Relaxed structures from a DFT study of a single Ag adatom at a close-packed step of Ag(100)

They can include metastable forms and reference structures, such as a clean host or a free molecule. Learned potentials proposed many of the starting structures, and made any amorphous part.

A clean slab (Ag80), relaxed in r2SCAN+rVV10 with the first 40 atoms held:
80
Lattice="11.5315 0 0 1.4414 13.1321 0 0 0 24" pbc="T T F"
Ag 1.441 8.702 2
Ag 4.324 8.702 2
Ag 7.207 8.702 2
Ag 10.09 8.702 2
Ag 1.441 11.55 2.447
Ag 4.324 11.55 2.447
Ag 7.207 11.55 2.447
Ag 10.09 11.55 2.447
Ag 2.883 1.266 2.895
Ag 5.766 1.266 2.895
Ag 8.649 1.266 2.895
Ag 11.531 1.266 2.895
Ag 2.883 4.114 3.343
Ag 5.766 4.114 3.343
Ag 8.649 4.114 3.343
Ag 11.531 4.114 3.343
Ag 2.883 6.962 3.79
Ag 5.766 6.962 3.79
Ag 8.649 6.962 3.79
Ag 11.531 6.962 3.79
Ag 2.883 9.809 4.237
Ag 5.766 9.809 4.237
Ag 8.649 9.809 4.237
Ag 11.531 9.809 4.237
Ag 2.883 12.658 4.685
Ag 5.766 12.658 4.685
Ag 8.649 12.658 4.685
Ag 11.531 12.658 4.685
Ag 1.441 2.373 5.133
Ag 4.324 2.373 5.133
Ag 7.207 2.373 5.133
Ag 10.09 2.373 5.133
Ag 1.441 5.221 5.58
Ag 4.324 5.221 5.58
Ag 7.207 5.221 5.58
Ag 10.09 5.221 5.58
Ag 1.441 8.069 6.028
Ag 4.324 8.069 6.028
Ag 7.207 8.069 6.028
Ag 10.09 8.069 6.028
Ag 1.441 10.915 6.481
Ag 4.324 10.915 6.481
Ag 7.206 10.915 6.481
Ag 10.089 10.915 6.481
Ag 2.884 0.604 6.941
Ag 5.767 0.604 6.941
Ag 8.65 0.604 6.941
Ag 11.533 0.604 6.941
Ag 2.884 3.462 7.369
Ag 5.766 3.462 7.369
Ag 8.649 3.462 7.369
Ag 11.532 3.462 7.369
Ag 2.883 6.308 7.811
Ag 5.766 6.308 7.811
Ag 8.649 6.308 7.811
Ag 11.532 6.308 7.811
Ag 2.882 9.157 8.248
Ag 5.765 9.157 8.248
Ag 8.648 9.157 8.248
Ag 11.531 9.157 8.248
Ag 2.882 12.053 8.773
Ag 5.765 12.053 8.773
Ag 8.648 12.053 8.773
Ag 11.531 12.053 8.773
Ag 1.443 1.745 9.142
Ag 4.326 1.745 9.142
Ag 7.208 1.745 9.142
Ag 10.091 1.745 9.142
Ag 1.442 4.569 9.573
Ag 4.325 4.569 9.573
Ag 7.208 4.569 9.573
Ag 10.091 4.569 9.573
Ag 1.442 7.391 10.012
Ag 4.325 7.391 10.012
Ag 7.208 7.391 10.012
Ag 10.091 7.391 10.012
Ag 1.441 10.22 10.399
Ag 4.323 10.22 10.399
Ag 7.206 10.22 10.399
Ag 10.089 10.22 10.399

A clean slab (Ag80), relaxed in PBEsol with the first 40 atoms held:
80
Lattice="11.467 0 0 1.4334 13.0587 0 0 0 23.8658" pbc="T T F"
Ag 1.433 8.653 1.989
Ag 4.3 8.653 1.989
Ag 7.167 8.653 1.989
Ag 10.034 8.653 1.989
Ag 1.433 11.485 2.434
Ag 4.3 11.485 2.434
Ag 7.167 11.485 2.434
Ag 10.034 11.485 2.434
Ag 2.867 1.259 2.879
Ag 5.734 1.259 2.879
Ag 8.6 1.259 2.879
Ag 11.467 1.259 2.879
Ag 2.867 4.091 3.324
Ag 5.734 4.091 3.324
Ag 8.6 4.091 3.324
Ag 11.467 4.091 3.324
Ag 2.867 6.923 3.769
Ag 5.734 6.923 3.769
Ag 8.6 6.923 3.769
Ag 11.467 6.923 3.769
Ag 2.867 9.755 4.214
Ag 5.734 9.755 4.214
Ag 8.6 9.755 4.214
Ag 11.467 9.755 4.214
Ag 2.867 12.587 4.659
Ag 5.734 12.587 4.659
Ag 8.6 12.587 4.659
Ag 11.467 12.587 4.659
Ag 1.433 2.36 5.104
Ag 4.3 2.36 5.104
Ag 7.167 2.36 5.104
Ag 10.034 2.36 5.104
Ag 1.433 5.192 5.549
Ag 4.3 5.192 5.549
Ag 7.167 5.192 5.549
Ag 10.034 5.192 5.549
Ag 1.433 8.024 5.994
Ag 4.3 8.024 5.994
Ag 7.167 8.024 5.994
Ag 10.034 8.024 5.994
Ag 1.433 10.855 6.441
Ag 4.3 10.855 6.441
Ag 7.166 10.855 6.441
Ag 10.033 10.855 6.441
Ag 2.868 0.603 6.901
Ag 5.734 0.603 6.901
Ag 8.601 0.603 6.901
Ag 11.468 0.603 6.901
Ag 2.867 3.447 7.326
Ag 5.734 3.447 7.326
Ag 8.601 3.447 7.326
Ag 11.467 3.447 7.326
Ag 2.867 6.278 7.766
Ag 5.734 6.278 7.766
Ag 8.6 6.278 7.766
Ag 11.467 6.278 7.766
Ag 2.866 9.112 8.202
Ag 5.733 9.112 8.202
Ag 8.6 9.112 8.202
Ag 11.467 9.112 8.202
Ag 2.866 11.985 8.715
Ag 5.733 11.985 8.715
Ag 8.6 11.985 8.715
Ag 11.467 11.985 8.715
Ag 1.435 1.742 9.076
Ag 4.301 1.742 9.076
Ag 7.168 1.742 9.076
Ag 10.035 1.742 9.076
Ag 1.434 4.552 9.508
Ag 4.301 4.552 9.508
Ag 7.168 4.552 9.508
Ag 10.034 4.552 9.508
Ag 1.434 7.361 9.946
Ag 4.301 7.361 9.946
Ag 7.168 7.361 9.946
Ag 10.034 7.361 9.946
Ag 1.433 10.17 10.334
Ag 4.299 10.17 10.334
Ag 7.166 10.17 10.334
Ag 10.033 10.17 10.334

A clean slab (Ag80), relaxed in RPBE with the first 40 atoms held:
80
Lattice="11.9102 0 0 1.4888 13.5634 0 0 0 24.7882" pbc="T T F"
Ag 1.489 8.988 2.066
Ag 4.466 8.988 2.066
Ag 7.444 8.988 2.066
Ag 10.421 8.988 2.066
Ag 1.489 11.929 2.528
Ag 4.466 11.929 2.528
Ag 7.444 11.929 2.528
Ag 10.421 11.929 2.528
Ag 2.978 1.307 2.99
Ag 5.955 1.307 2.99
Ag 8.933 1.307 2.99
Ag 11.91 1.307 2.99
Ag 2.978 4.249 3.452
Ag 5.955 4.249 3.452
Ag 8.933 4.249 3.452
Ag 11.91 4.249 3.452
Ag 2.978 7.19 3.914
Ag 5.955 7.19 3.914
Ag 8.933 7.19 3.914
Ag 11.91 7.19 3.914
Ag 2.978 10.132 4.377
Ag 5.955 10.132 4.377
Ag 8.933 10.132 4.377
Ag 11.91 10.132 4.377
Ag 2.978 13.073 4.839
Ag 5.955 13.073 4.839
Ag 8.933 13.073 4.839
Ag 11.91 13.073 4.839
Ag 1.489 2.451 5.301
Ag 4.466 2.451 5.301
Ag 7.444 2.451 5.301
Ag 10.421 2.451 5.301
Ag 1.489 5.393 5.763
Ag 4.466 5.393 5.763
Ag 7.444 5.393 5.763
Ag 10.421 5.393 5.763
Ag 1.489 8.334 6.225
Ag 4.466 8.334 6.225
Ag 7.444 8.334 6.225
Ag 10.421 8.334 6.225
Ag 1.488 11.267 6.681
Ag 4.466 11.267 6.681
Ag 7.443 11.267 6.681
Ag 10.421 11.267 6.681
Ag 2.978 0.62 7.161
Ag 5.955 0.62 7.161
Ag 8.933 0.62 7.161
Ag 11.91 0.62 7.161
Ag 2.978 3.582 7.601
Ag 5.955 3.582 7.601
Ag 8.933 3.582 7.601
Ag 11.91 3.582 7.601
Ag 2.977 6.521 8.063
Ag 5.955 6.521 8.063
Ag 8.932 6.521 8.063
Ag 11.91 6.521 8.063
Ag 2.977 9.464 8.522
Ag 5.954 9.464 8.522
Ag 8.932 9.464 8.522
Ag 11.909 9.464 8.522
Ag 2.976 12.443 9.038
Ag 5.954 12.443 9.038
Ag 8.931 12.443 9.038
Ag 11.909 12.443 9.038
Ag 1.489 1.807 9.409
Ag 4.467 1.807 9.409
Ag 7.444 1.807 9.409
Ag 10.422 1.807 9.409
Ag 1.489 4.725 9.868
Ag 4.466 4.725 9.868
Ag 7.444 4.725 9.868
Ag 10.421 4.725 9.868
Ag 1.489 7.64 10.329
Ag 4.466 7.64 10.329
Ag 7.444 7.64 10.329
Ag 10.421 7.64 10.329
Ag 1.487 10.568 10.742
Ag 4.465 10.568 10.742
Ag 7.442 10.568 10.742
Ag 10.42 10.568 10.742
